Relaxed surfaces of Fe2O3 (Pbcn)

Miller indices refer to the conventional cell with roughly a = 7.4 Å, b = 5.1 Å, c = 5.2 Å. A slab's termination, or an adsorbate's site, needn't be the most stable one. Unless it was free, the lattice is the bulk crystal's, which may come from another functional.

A (100) slab (16 Fe and 24 O atoms), relaxed in r2SCAN:
40
Lattice="5.0205 0 0 0 5.2142 0 0 0 27.5515" pbc="T T F"
O 0.471 1.91 7.117
O 4.549 4.517 7.117
Fe 1.075 0.195 7.521
Fe 3.946 2.802 7.521
O 2.776 1.364 8.114
O 2.245 3.971 8.114
Fe 1.344 2.525 9.002
Fe 3.677 5.132 9.002
O 0.506 0.49 9.406
O 4.515 3.097 9.406
O 3.025 0.531 10.744
O 1.996 3.138 10.744
Fe 3.783 2.477 11.08
Fe 1.238 5.084 11.08
O 0.234 1.307 11.932
O 4.787 3.914 11.932
Fe 3.784 0.137 12.772
Fe 1.237 2.744 12.772
O 3.034 2.098 13.067
O 1.987 4.705 13.067
O 0.524 2.098 14.484
O 4.497 4.705 14.484
Fe 1.274 0.137 14.779
Fe 3.747 2.744 14.779
O 2.744 1.307 15.619
O 2.277 3.914 15.619
Fe 1.272 2.477 16.471
Fe 3.748 5.084 16.471
O 0.515 0.531 16.808
O 4.506 3.138 16.808
O 3.016 0.49 18.146
O 2.005 3.097 18.146
Fe 3.854 2.525 18.549
Fe 1.166 5.132 18.549
O 0.265 1.364 19.438
O 4.755 3.971 19.438
Fe 3.585 0.195 20.031
Fe 1.435 2.802 20.031
O 2.981 1.91 20.435
O 2.039 4.517 20.435

A (211) slab (32 Fe and 48 O atoms), relaxed in r2SCAN:
80
Lattice="7.2383 0 0 -0.2738 10.3557 0 0 0 24.4202" pbc="T T F"
O -0.043 2.695 7.205
O 6.436 6.102 7.52
O 1.877 7.648 7.475
O 5.644 0.355 7.605
O 4.46 4.546 7.608
O 2.807 2.251 7.774
Fe 1.083 1.585 8.144
Fe 6.324 4.067 8.05
Fe 4.491 1.504 8.332
Fe 2.823 4.13 8.399
Fe 4.783 6.357 8.402
Fe 0.791 6.528 8.359
Fe 2.567 8.951 8.47
Fe 6.17 9.372 8.492
O 0.885 10.036 8.456
O 4.556 8.297 8.563
O 0.933 4.605 8.864
O 3.068 6.011 9.253
O 5.548 2.705 9.394
O 3.676 0.371 9.645
O -0.076 7.756 9.605
O 5.642 5.366 9.98
O 0.927 1.99 10.077
O 3.025 3.491 10.184
O 2.446 8.447 10.377
O 6.059 10.086 10.357
Fe 1.126 3.988 10.799
Fe 0.708 9.261 10.819
Fe 4.28 9.278 10.831
Fe 2.799 1.599 10.931
Fe 6.441 1.631 10.91
Fe 4.791 3.94 10.905
Fe 2.864 6.623 10.994
Fe 6.468 6.689 11.083
O 1.136 5.844 11.371
O 4.708 7.481 11.401
O 4.541 2.023 11.698
O 6.699 3.558 11.738
O 1.985 0.162 11.924
O 3.783 5.116 12.152
O -0.027 8.268 12.268
O 2.045 2.867 12.497
O 6.727 1.006 12.723
O 4.295 9.826 12.683
O 6.287 5.903 13.019
O 2.62 7.54 13.049
Fe 4.526 6.695 13.338
Fe 0.892 6.762 13.426
Fe 1.231 1.43 13.489
Fe 4.828 1.397 13.51
Fe 6.203 9.445 13.515
Fe 3.048 4.124 13.601
Fe 6.714 4.106 13.589
Fe 2.63 9.397 13.622
O 1.31 4.937 14.043
O 4.935 3.298 14.063
O 0.731 9.893 14.236
O 3.103 1.039 14.343
O 5.353 8.019 14.441
O 0.354 2.658 14.775
O 3.832 5.629 14.815
O 5.72 0.324 15.027
O 0.688 7.373 15.167
O 2.823 8.779 15.557
Fe 4.824 4.012 15.928
O 6.438 5.087 15.857
O 2.871 3.349 15.964
Fe 1.189 4.434 15.95
Fe 6.212 7.027 16.018
Fe 0.933 9.254 16.021
Fe 6.777 1.525 16.088
Fe 2.965 6.857 16.061
Fe 2.947 1.444 16.276
Fe 4.671 9.317 16.37
O 1.223 0.778 16.646
O 5.624 2.674 16.815
O 6.535 8.838 16.812
O 1.879 5.736 16.946
O 4.558 7.283 16.9
O 4.073 0.334 17.215

A (210) slab (32 Fe and 48 O atoms), relaxed in r2SCAN:
80
Lattice="5.2142 0 0 0 12.4798 0 0 0 27.0501" pbc="T T F"
O 0.044 10.428 7.211
O 0.118 7.285 7.383
O 0.686 4.16 8.194
Fe 4.896 5.809 8.233
Fe 0.124 8.874 8.212
O 3.068 5.534 8.365
Fe 5.036 11.793 8.384
O 3.146 2.401 8.578
Fe 4.943 2.642 8.732
O 0.634 1.032 8.783
O 3.17 11.754 8.932
Fe 2.275 4.058 9.231
O 3.878 8.771 9.461
O 1.379 8.345 9.696
O 0.647 10.829 9.739
Fe 2.49 0.952 9.765
Fe 2.786 7.018 9.848
Fe 2.542 10.168 9.775
O 4.709 6.35 10.128
O 4.864 3.393 10.529
O 1.965 5.453 10.674
O 2.1 2.619 10.927
O 3.99 0.594 11.126
Fe 5.157 8.077 11.125
O 1.366 0.205 11.405
Fe 0.142 5.035 11.376
Fe 5.169 11.293 11.444
Fe 0.225 1.825 11.47
O 3.224 10.547 11.529
O 3.126 7.695 11.832
O 0.606 9.614 12.11
O 0.53 6.852 12.543
O 3.912 4.756 12.627
Fe 2.819 12.389 12.624
Fe 2.77 3.108 12.671
Fe 2.47 6.072 12.724
Fe 2.493 9.282 12.813
O 1.322 4.365 12.958
O 4.73 2.294 13.154
O 4.773 11.894 13.422
O 2.166 1.489 13.628
O 2.123 11.089 13.896
O 3.929 9.018 14.092
Fe 5.1 4.101 14.237
Fe 5.077 7.311 14.326
Fe 0.212 0.995 14.426
O 1.305 8.628 14.423
Fe 0.163 10.275 14.38
O 3.137 6.531 14.507
O 3.213 3.769 14.94
O 0.519 5.688 15.219
O 0.617 2.836 15.521
O 3.973 0.698 15.645
Fe 2.562 2.091 15.606
Fe 2.832 11.558 15.58
Fe 2.749 8.348 15.674
O 1.383 0.309 15.924
Fe 2.55 5.306 15.925
O 4.707 10.764 16.123
O 4.572 7.931 16.376
O 2.257 9.991 16.521
O 2.102 7.033 16.922
Fe 0.179 6.365 17.202
O 3.254 2.554 17.311
Fe 5.149 3.215 17.276
Fe 5.097 12.431 17.285
O 3.986 5.038 17.354
O 1.271 4.612 17.589
Fe 4.882 9.325 17.819
O 0.563 1.629 18.118
Fe 2.336 10.741 18.318
O 3.241 12.351 18.267
O 0.539 10.982 18.472
Fe 2.429 1.59 18.666
O 0.461 7.849 18.685
Fe 2.731 4.509 18.839
Fe 2.289 7.574 18.817
O 3.293 9.223 18.856
O 2.726 6.098 19.667
O 2.651 2.955 19.839

A (001) slab (16 Fe and 24 O atoms), relaxed in r2SCAN:
40
Lattice="5.0205 0 0 0 7.4109 0 0 0 24.5683" pbc="T T F"
O 2.465 3.392 7.014
O 2.009 6.365 7.844
O 4.598 4.922 7.992
Fe 1.422 4.524 8.058
Fe 3.772 3.046 8.258
Fe 1.389 0.789 8.423
O 0.54 2.487 8.711
Fe 3.712 6.386 8.689
O 3.149 1.158 8.859
O 2.666 3.813 9.639
O 0.2 7.344 9.627
O 2.983 6.276 10.53
O 0.449 4.863 10.669
Fe 3.725 0.891 10.822
Fe 1.212 2.971 10.771
Fe 1.157 6.527 11.122
Fe 3.683 4.553 11.211
O 1.9 1.207 11.356
O 4.429 2.586 11.433
O 4.744 0.013 12.256
O 2.233 3.719 12.312
O 1.919 6.292 13.136
O 4.41 4.913 13.212
Fe 1.173 0.847 13.357
Fe 3.667 2.822 13.447
Fe 1.215 4.597 13.747
Fe 3.722 6.676 13.797
O 2.96 1.157 13.9
O 0.473 2.57 14.038
O 0.155 0.108 14.929
O 2.71 3.638 14.941
O 0.638 4.864 15.709
Fe 1.202 2.68 15.88
O 3.05 6.193 15.857
Fe 3.899 4.495 16.145
Fe 1.262 6.752 16.31
Fe 3.932 0.818 16.511
O 2.088 1.217 16.576
O 4.52 2.66 16.725
O 4.976 7.097 17.554
